Relaxed surfaces of Ag4Sn4Ni (P-6m2)

Miller indices refer to the conventional cell with roughly a = 4.4 Å, c = 11.3 Å. A slab's termination, or an adsorbate's site, needn't be the most stable one. Unless it was free, the lattice is the bulk crystal's, which may come from another functional.

A (10-12) slab (16 Ag, 4 Ni and 16 Sn atoms), relaxed in r2SCAN with the first 15 atoms held:
36
Lattice="4.4402 0 0 0 13.4631 0 0 0 27.0087" pbc="T T F"
Sn 0 5.339 11.668
Sn 2.22 12.069 11.667
Ag 2.22 3.466 11.926
Ag 0 10.221 11.942
Sn 0 1.606 12.193
Sn 2.22 8.338 12.193
Ni 0 7.606 13.245
Ag 2.22 5.722 13.496
Ag 0 12.477 13.512
Sn 2.22 3.142 14.824
Sn 0 9.872 14.823
Ag 0 1.27 15.082
Ag 2.22 8.024 15.098
Sn 0 6.141 15.349
Sn 2.22 12.873 15.349
Sn 0 0.548 8.433
Sn 2.22 3.975 8.396
Sn 2.22 7.608 8.555
Ag 0 5.72 8.755
Ag 2.22 12.264 8.811
Sn 0 10.541 9.009
Ag 0 3.067 9.8
Ni 2.22 9.798 10.079
Ag 2.22 1.215 10.243
Ag 0 7.928 10.375
Ni 2.22 5.389 16.377
Ag 0 3.58 16.572
Ag 2.22 10.287 16.636
Sn 0 0.877 17.98
Sn 2.22 7.687 17.979
Ag 0 5.958 18.237
Ag 2.22 12.607 18.17
Sn 0 10.82 18.349
Sn 2.22 4.341 18.838
Ni 0 3.183 19.144
Ag 2.22 1.657 19.447

A (10-12) slab (16 Ag, 4 Ni and 16 Sn atoms), relaxed in r2SCAN with the first 18 atoms held:
36
Lattice="4.4402 0 0 0 13.4631 0 0 0 25.714" pbc="T T F"
Sn 0 5.339 10.357
Sn 2.22 12.069 10.356
Ag 2.22 3.466 10.616
Ag 0 10.221 10.632
Sn 0 1.606 10.883
Sn 2.22 8.338 10.883
Ni 0 7.606 11.935
Ag 2.22 5.722 12.186
Ag 0 12.477 12.202
Sn 2.22 3.142 13.513
Sn 0 9.872 13.512
Ag 0 1.27 13.772
Ag 2.22 8.024 13.788
Sn 0 6.141 14.039
Sn 2.22 12.873 14.039
Ni 2.22 5.409 15.091
Ag 0 3.526 15.342
Ag 2.22 10.28 15.358
Sn 2.22 7.569 7.263
Sn 0 0.768 7.394
Ag 0 5.532 7.52
Ag 2.22 12.302 7.517
Sn 0 10.565 7.697
Sn 2.22 3.778 7.789
Ni 2.22 9.774 8.75
Ag 0 7.907 9.023
Ag 2.22 1.186 9.081
Sn 2.22 7.587 16.601
Sn 0 0.892 16.699
Ag 2.22 12.649 16.833
Ag 0 5.825 17.025
Sn 0 11.047 17.146
Sn 2.22 4.251 17.556
Ni 0 3.128 17.932
Ag 0 8.469 17.928
Ag 2.22 1.595 18.248

A (11-22) slab (24 Ag, 6 Ni and 24 Sn atoms), relaxed in r2SCAN:
54
Lattice="7.6906 0 0 0 11.909 0 0 0 26.7594" pbc="T T F"
Sn 0.981 7.037 7.125
Ag 3.564 7.808 7.884
Sn 2.74 4.605 7.961
Sn 6.392 9.352 8.108
Ni 1.211 9.3 8.36
Ag 7.644 4.788 8.677
Ag 3.866 10.522 8.689
Sn 1.379 11.743 8.939
Sn 5.146 5.957 9.277
Ag 1.355 2.529 9.562
Ag 3.817 1.213 9.911
Ag 7.639 7.293 9.856
Sn 6.269 2.815 10.234
Ni 5.091 8.502 10.242
Sn 2.504 8.617 10.383
Ag 3.693 3.878 10.788
Ag 7.614 9.94 10.776
Sn 5.106 11.095 11.266
Sn 1.234 5.227 11.355
Ag 0.105 0.643 11.562
Ag 3.875 6.44 11.837
Sn 6.362 7.825 12.349
Ni 1.229 7.745 12.406
Sn 2.529 1.969 12.58
Ag 7.571 3.07 12.891
Ag 3.773 9.074 12.879
Sn 1.187 10.404 13.347
Sn 5.032 4.309 13.412
Ag 7.618 5.639 13.88
Ag 3.726 11.643 13.868
Sn 6.374 0.835 14.179
Sn 2.517 6.888 14.41
Ni 5.075 6.968 14.354
Ag 0.029 8.273 14.923
Ag 3.95 2.161 15.197
Sn 5.079 9.486 15.405
Sn 1.261 3.618 15.494
Ag 3.769 4.773 15.984
Ag 7.538 10.834 15.971
Sn 6.349 6.095 16.377
Ni 1.246 6.211 16.517
Sn 2.424 11.898 16.526
Ag 7.662 1.591 16.848
Ag 3.793 7.42 16.903
Ag 5.201 0.275 17.197
Sn 1.301 8.756 17.483
Sn 5.225 2.97 17.821
Ag 0.02 4.191 18.07
Ag 3.799 9.925 18.082
Ni 5.057 5.413 18.399
Sn 2.547 5.36 18.651
Sn 6.585 10.108 18.798
Ag 7.409 6.905 18.875
Sn 4.826 7.676 19.634

A (10-10) slab (12 Ag, 3 Ni and 12 Sn atoms), relaxed in r2SCAN with the first 11 atoms held:
27
Lattice="4.4402 0 0 0 11.0503 0 0 0 25.9359" pbc="T T F"
Sn 0 0 11.045
Sn 0 5.525 11.045
Ni 2.22 0 12.327
Sn 2.22 2.762 12.327
Sn 2.22 8.289 12.327
Ag 0 1.402 13.609
Ag 0 4.151 13.609
Ag 0 6.899 13.609
Ag 0 9.648 13.609
Sn 2.22 0 14.891
Sn 2.22 5.525 14.891
Sn 2.22 0 7.244
Ni 0 0 8.524
Sn 0 2.64 8.499
Sn 0 8.411 8.499
Ag 2.22 1.409 9.815
Ag 2.22 4.152 9.8
Ag 2.22 6.898 9.8
Ag 2.22 9.642 9.815
Ni 0 0 16.139
Sn 0 2.713 16.299
Sn 0 8.338 16.299
Ag 2.22 1.363 17.345
Ag 2.22 4.127 17.332
Ag 2.22 6.923 17.332
Ag 2.22 9.688 17.345
Sn 0 5.525 18.346

A (11-21) slab (20 Ag, 5 Ni and 20 Sn atoms), relaxed in r2SCAN with the first 18 atoms held:
45
Lattice="7.6906 0 0 3.8453 11.2711 0 0 0 25.0123" pbc="T T F"
Sn 6.409 10.397 10.465
Ni 8.972 10.397 10.465
Ag 7.691 0.5 10.741
Sn 5.127 1.833 11.009
Ag 7.691 3.195 11.282
Sn 2.564 4.542 11.553
Ag 7.691 5.89 11.824
Sn 5.127 7.252 12.097
Ag 7.691 8.584 12.365
Ni 5.127 9.959 12.641
Sn 10.254 9.959 12.641
Ag 3.845 0.063 12.918
Sn 1.282 1.396 13.185
Ag 3.845 2.758 13.459
Sn 6.409 4.105 13.73
Ag 3.845 5.452 14
Sn 8.972 6.814 14.274
Ag 3.845 8.147 14.542
Sn 4.97 8.229 7.672
Ag 7.527 9.25 8.107
Sn 9.174 5.153 8.248
Sn 10.239 10.672 8.178
Sn 1.156 1.931 8.438
Ni 5.061 10.678 8.395
Ag 3.846 0.757 8.487
Sn 6.339 3.657 8.703
Ag 6.715 6.423 9.052
Ag 3.546 3.435 9.167
Ag 3.927 6.239 9.558
Sn 9.062 7.779 9.938
Ag 3.861 8.983 10.256
Sn 6.376 9.531 14.786
Ni 8.974 9.486 14.776
Ag 3.831 10.934 15.037
Sn 5.233 0.937 15.416
Ag 7.74 2.413 15.669
Ag 2.792 2.034 16.115
Ag 7.316 5.176 16.113
Sn 2.41 4.799 16.359
Sn 4.929 6.557 16.734
Ag 7.629 7.842 16.755
Ni 5.046 9.116 16.849
Sn 10.218 9.171 17.069
Ag 7.526 10.613 17.129
Sn 1.093 0.306 17.624

A (11-20) slab (20 Ag, 5 Ni and 20 Sn atoms), relaxed in r2SCAN:
45
Lattice="7.6906 0 0 0 11.0503 0 0 0 23.2803" pbc="T T F"
Sn 2.612 0 7.118
Sn 5.137 2.562 7.112
Sn 5.137 8.489 7.112
Ag 0.013 1.369 7.243
Ag 0.013 9.682 7.243
Ni 5.107 0 7.33
Ag 7.475 4.127 7.42
Ag 7.475 6.924 7.42
Sn 2.265 5.525 7.46
Ag 3.882 4.137 9.348
Ag 3.882 6.913 9.348
Sn 6.442 0 9.427
Ag 3.873 1.402 9.444
Sn 1.346 2.74 9.364
Sn 1.346 8.31 9.364
Ag 3.873 9.649 9.444
Ni 1.37 0 9.453
Sn 6.346 5.525 9.574
Sn 2.658 0 11.64
Ni 5.21 0 11.64
Ag 0.072 1.403 11.64
Sn 5.158 2.771 11.64
Ag 0.098 4.13 11.64
Sn 2.671 5.525 11.64
Ag 0.098 6.92 11.64
Sn 5.158 8.279 11.64
Ag 0.072 9.647 11.64
Sn 6.346 5.525 13.707
Ni 1.37 0 13.827
Ag 3.873 1.402 13.836
Ag 3.873 9.649 13.836
Sn 6.442 0 13.854
Sn 1.346 2.74 13.917
Ag 3.882 4.137 13.932
Ag 3.882 6.913 13.932
Sn 1.346 8.31 13.917
Sn 2.265 5.525 15.82
Ag 7.475 4.127 15.86
Ag 7.475 6.924 15.86
Ni 5.107 0 15.95
Ag 0.013 1.369 16.037
Ag 0.013 9.682 16.037
Sn 2.612 0 16.162
Sn 5.137 2.562 16.168
Sn 5.137 8.489 16.168

A (11-23) slab (24 Ag, 6 Ni and 24 Sn atoms), relaxed in r2SCAN with the first 21 atoms held:
54
Lattice="7.6906 0 0 3.8453 12.9023 0 0 0 25.5672" pbc="T T F"
Ag 7.691 5.909 10.762
Sn 6.409 10.61 11.003
Ni 8.972 10.61 11.003
Ag 3.845 2.409 11.244
Sn 5.127 7.099 11.479
Ag 3.845 11.811 11.727
Sn 6.409 3.586 11.954
Ag 7.691 8.263 12.18
Sn 5.127 0.073 12.428
Ag 3.845 4.763 12.663
Ni 5.127 9.464 12.904
Sn 10.254 9.464 12.904
Ag 7.691 1.263 13.146
Sn 8.972 5.953 13.38
Ag 7.691 10.665 13.628
Sn 2.564 2.44 13.855
Ag 3.845 7.117 14.082
Sn 5.127 11.83 14.33
Ag 7.691 3.617 14.564
Sn 6.409 8.318 14.806
Ni 8.972 8.318 14.806
Sn 4.654 10.227 7.128
Sn 2.405 0.183 7.191
Ni 4.871 0.155 7.557
Ag 7.499 0.987 7.982
Ag 7.396 10.593 8.168
Sn 5.921 7.783 8.301
Sn 5.055 2.387 8.493
Sn 10.128 11.478 8.853
Ag 5.326 5.093 9.061
Ag 3.242 6.922 9.093
Ni 5.078 11.853 9.197
Ag 7.599 3.445 9.35
Sn 8.711 8.422 9.531
Ag 3.788 0.001 9.954
Sn 2.462 4.442 9.969
Ag 3.989 9.396 10.096
Sn 1.248 1.242 10.493
Ag 3.924 0.123 15.073
Sn 5.253 4.92 15.304
Ag 3.872 9.534 15.441
Sn 6.544 1.262 15.871
Ag 7.757 6.03 16.153
Sn 9.049 10.688 16.215
Ag 4.026 2.599 16.34
Ag 1.676 0.993 16.608
Ni 5.077 7.214 16.588
Sn 2.492 7.446 16.933
Sn 1.38 3.688 17.115
Ag 3.851 11.754 17.063
Ag 7.488 8.604 17.396
Ag 3.729 5.083 17.598
Sn 6.735 11.649 17.913
Sn 4.877 9.232 18.217

A (10-13) slab (16 Ag, 4 Ni and 16 Sn atoms), relaxed in r2SCAN with the first 13 atoms held:
36
Lattice="4.4402 0 0 2.2201 15.9746 0 0 0 24.5965" pbc="T T F"
Ag 2.22 13.292 10.641
Sn 2.22 6.718 11.19
Ag 4.44 8.614 11.316
Sn 2.22 10.48 11.411
Ag 2.22 3.897 11.951
Ni 4.44 5.793 12.077
Sn 4.44 13.317 12.52
Ag 2.22 15.194 12.626
Sn 2.22 1.105 12.742
Ag 4.44 10.515 13.301
Sn 4.44 3.942 13.85
Ag 2.22 5.837 13.976
Sn 4.44 7.703 14.071
Ag 4.44 4.714 7.318
Sn 2.22 2.981 7.425
Sn 2.22 6.669 7.488
Ag 2.22 0.022 8.083
Sn 4.44 9.553 8.505
Ag 2.22 11.334 8.631
Sn 4.44 13.262 8.737
Ag 4.44 6.69 9.292
Ni 2.22 8.6 9.403
Sn 4.44 0.041 9.882
Ag 2.22 1.955 10.042
Sn 4.44 3.854 10.026
Ag 4.44 1.192 14.557
Ni 2.22 3.018 14.743
Sn 2.22 10.587 15.252
Ag 4.44 12.411 15.31
Sn 2.22 14.233 15.393
Ag 2.22 7.856 15.859
Ag 4.44 3.215 16.635
Sn 2.22 4.991 16.686
Sn 2.22 1.501 16.932
Ni 4.44 0.298 17.003
Ag 4.44 14.706 16.956

A (21-30) slab (32 Ag, 8 Ni and 32 Sn atoms), relaxed in r2SCAN with the first 27 atoms held:
72
Lattice="11.0503 0 0 0 11.7476 0 0 0 26.0271" pbc="T T F"
Ag 1.402 0.839 11.076
Ag 4.151 0.839 11.076
Ag 6.899 0.839 11.076
Ag 9.648 0.839 11.076
Sn 0 10.069 11.56
Sn 5.525 10.069 11.56
Ni 0 7.552 12.045
Sn 2.762 7.552 12.045
Sn 8.289 7.552 12.045
Ag 1.402 5.035 12.529
Ag 4.151 5.035 12.529
Ag 6.899 5.035 12.529
Ag 9.648 5.035 12.529
Sn 0 2.517 13.014
Sn 5.525 2.517 13.014
Ni 0 0 13.498
Sn 2.762 0 13.498
Sn 8.289 0 13.498
Ag 1.402 9.23 13.982
Ag 4.151 9.23 13.982
Ag 6.899 9.23 13.982
Ag 9.648 9.23 13.982
Sn 0 6.713 14.467
Sn 5.525 6.713 14.467
Ni 0 4.196 14.951
Sn 2.762 4.196 14.951
Sn 8.289 4.196 14.951
Sn 0 9.23 7.251
Sn 2.559 6.784 7.658
Sn 8.491 6.784 7.658
Ni 0 6.786 7.845
Ag 1.373 4.259 8.203
Ag 9.677 4.259 8.203
Ag 4.132 4.549 8.41
Ag 6.919 4.549 8.41
Sn 0 1.692 8.575
Sn 5.525 2.098 8.899
Sn 2.641 10.96 9.046
Sn 8.409 10.96 9.046
Ni 0 10.957 9.137
Ag 4.135 8.526 9.562
Ag 6.916 8.526 9.562
Ag 1.411 8.43 9.718
Ag 9.64 8.43 9.718
Sn 0 5.892 10.13
Sn 5.525 6.175 10.243
Sn 2.723 3.314 10.542
Sn 8.327 3.314 10.542
Ni 0 3.33 10.637
Ag 1.401 1.729 15.412
Ag 4.131 1.707 15.425
Ag 6.919 1.707 15.425
Ag 9.649 1.729 15.412
Sn 5.525 11.023 15.678
Sn 0 10.954 15.875
Ni 0 8.405 16.355
Sn 2.663 8.347 16.541
Sn 8.387 8.347 16.541
Ag 4.134 5.89 16.811
Ag 6.917 5.89 16.811
Ag 1.369 5.87 16.87
Ag 9.681 5.87 16.87
Sn 5.525 3.4 17.218
Sn 0 3.396 17.485
Ni 0 0.924 17.7
Sn 2.581 1.044 17.978
Sn 8.47 1.044 17.978
Ag 4.119 10.403 17.987
Ag 6.932 10.403 17.987
Ag 1.378 10.226 18.173
Ag 9.672 10.226 18.173
Sn 5.525 7.951 18.258

A (10-14) slab (20 Ag, 5 Ni and 20 Sn atoms), relaxed in r2SCAN with the first 9 atoms held:
45
Lattice="4.4402 0 0 0 18.9391 0 0 0 24.1229" pbc="T T F"
Sn 2.22 5.407 11.687
Sn 2.22 14.876 11.687
Ag 2.22 2.506 12.044
Ag 0 7.266 12.078
Ag 2.22 11.992 12.067
Ag 0 16.719 12.055
Ni 0 4.366 12.435
Sn 2.22 9.1 12.434
Sn 2.22 18.57 12.436
Sn 2.22 11.579 7.166
Sn 2.22 2.222 7.458
Ag 2.22 8.768 7.51
Ag 0 3.957 7.576
Ag 0 13.366 7.57
Ag 2.22 18.064 7.705
Sn 2.22 5.914 7.881
Sn 2.22 15.237 7.989
Ni 0 10.691 8.136
Sn 0 8.421 9.253
Sn 0 17.891 9.427
Ag 0 5.595 9.801
Ag 2.22 0.825 9.887
Ag 2.22 10.335 9.869
Ag 0 15.024 9.851
Sn 0 2.678 10.151
Ni 2.22 7.462 10.207
Sn 0 12.179 10.207
Sn 0 2.338 14.066
Sn 0 11.978 14.133
Ag 0 9.012 14.24
Ag 2.22 4.149 14.289
Ag 2.22 13.72 14.255
Ag 0 18.411 14.252
Ni 2.22 1.198 14.697
Sn 0 6.022 14.659
Sn 0 15.475 14.693
Sn 2.22 8.811 16.093
Ag 2.22 5.962 16.385
Ag 0 10.635 16.549
Ag 0 1.086 16.644
Ag 2.22 15.395 16.551
Ni 0 17.114 16.582
Sn 2.22 18.255 16.602
Sn 2.22 12.445 16.796
Sn 2.22 2.914 16.863

A (20-23) slab (28 Ag, 7 Ni and 28 Sn atoms), relaxed in r2SCAN with the first 25 atoms held:
63
Lattice="4.4402 0 0 2.2201 24.9302 0 0 0 27.2449" pbc="T T F"
Ag 2.22 6.774 11.523
Sn 2.22 17.737 11.462
Sn 4.44 20.778 11.603
Ag 4.44 15.913 11.955
Sn 4.44 11.058 12.313
Ag 4.44 0.121 12.388
Sn 2.22 14.101 12.456
Ni 2.22 20.185 12.74
Ag 2.22 9.26 12.821
Sn 2.22 4.382 13.166
Ag 4.44 18.349 13.227
Sn 4.44 7.424 13.308
Ag 4.44 2.558 13.66
Sn 2.22 22.634 14.018
Ag 2.22 11.697 14.092
Sn 2.22 0.746 14.16
Ni 2.22 6.831 14.444
Ag 4.44 20.835 14.525
Ag 4.44 4.994 14.932
Sn 4.44 15.958 14.871
Sn 2.22 18.999 15.012
Ag 2.22 14.133 15.364
Sn 2.22 9.279 15.722
Ag 4.44 23.272 15.797
Sn 4.44 12.322 15.865
Sn 4.44 1.036 7.535
Ag 4.44 24.19 7.793
Sn 4.44 19.45 8.083
Sn 2.22 22.541 8.171
Ag 2.22 17.463 8.64
Ag 2.22 1.756 9.113
Sn 2.22 13.016 9.084
Sn 4.44 15.714 9.07
Ni 4.44 21.801 9.266
Ag 4.44 10.953 9.473
Sn 4.44 6.212 9.797
Ag 2.22 20.049 9.78
Sn 2.22 9.197 9.855
Ag 2.22 4.313 10.271
Sn 4.44 2.532 10.627
Sn 4.44 24.268 10.671
Ag 4.44 13.426 10.784
Ni 4.44 8.595 11.023
Ag 2.22 22.554 11.104
Ni 4.44 18.363 16.161
Ag 4.44 7.478 16.254
Ag 2.22 16.616 16.544
Sn 4.44 2.581 16.618
Ag 2.22 0.912 16.948
Sn 2.22 5.999 17.002
Ag 4.44 9.935 17.383
Sn 4.44 20.717 17.363
Sn 2.22 24.317 17.449
Ni 4.44 4.946 17.554
Ag 2.22 3.472 18.084
Ag 2.22 19.049 18.061
Sn 2.22 13.999 18.277
Ag 2.22 21.826 18.484
Ag 4.44 12.338 18.727
Sn 4.44 17.502 18.701
Sn 2.22 10.636 18.987
Ni 2.22 16.406 19.155
Ag 4.44 14.95 19.68

A (20-21) slab (24 Ag, 6 Ni and 24 Sn atoms), relaxed in r2SCAN with the first 22 atoms held:
54
Lattice="4.4402 0 0 2.2201 22.4327 0 0 0 27.1081" pbc="T T F"
Ag 2.22 8.846 11.379
Sn 4.44 18.613 11.778
Sn 4.44 4.565 11.935
Ag 2.22 11.609 11.86
Ag 2.22 14.317 12.331
Ni 4.44 21.334 12.251
Sn 2.22 1.622 12.725
Ag 2.22 17.025 12.802
Sn 4.44 10.008 12.883
Ag 2.22 19.733 13.274
Sn 2.22 7.067 13.672
Ag 4.44 0.063 13.754
Sn 4.44 15.451 13.83
Ni 2.22 9.788 14.145
Ag 4.44 2.771 14.225
Sn 2.22 12.509 14.619
Ag 4.44 5.479 14.697
Sn 4.44 20.895 14.777
Ag 4.44 8.187 15.168
Ag 4.44 10.95 15.649
Sn 2.22 17.954 15.566
Sn 2.22 3.905 15.724
Sn 4.44 22.17 7.221
Sn 2.218 19.344 8.041
Ni 2.22 21.956 8.477
Sn 4.441 2.13 8.913
Sn 2.22 10.683 9.088
Ag 4.439 17.564 9.127
Ag 4.439 20.345 9.513
Sn 4.439 7.891 9.882
Ag 2.221 0.707 10.004
Sn 2.22 16.085 10.07
Ni 4.44 10.499 10.376
Ag 2.221 3.419 10.47
Sn 4.44 13.128 10.745
Ag 2.218 6.136 10.943
Sn 2.22 21.552 10.959
Ni 2.22 20.668 15.994
Ag 4.441 13.654 16.157
Ag 4.441 16.43 16.45
Sn 4.438 0.868 16.628
Sn 2.22 9.346 16.637
Ag 4.44 19.116 16.913
Sn 2.222 15.12 17.403
Ag 4.439 21.793 17.441
Sn 4.438 6.395 17.578
Ag 2.219 2.091 17.875
Ni 4.44 9.081 17.878
Ag 2.219 4.837 18.383
Sn 4.441 11.615 18.477
Ag 2.218 7.566 18.817
Sn 4.439 3.285 19.125
Ag 2.222 13.052 19.129
Ag 2.221 10.228 19.365
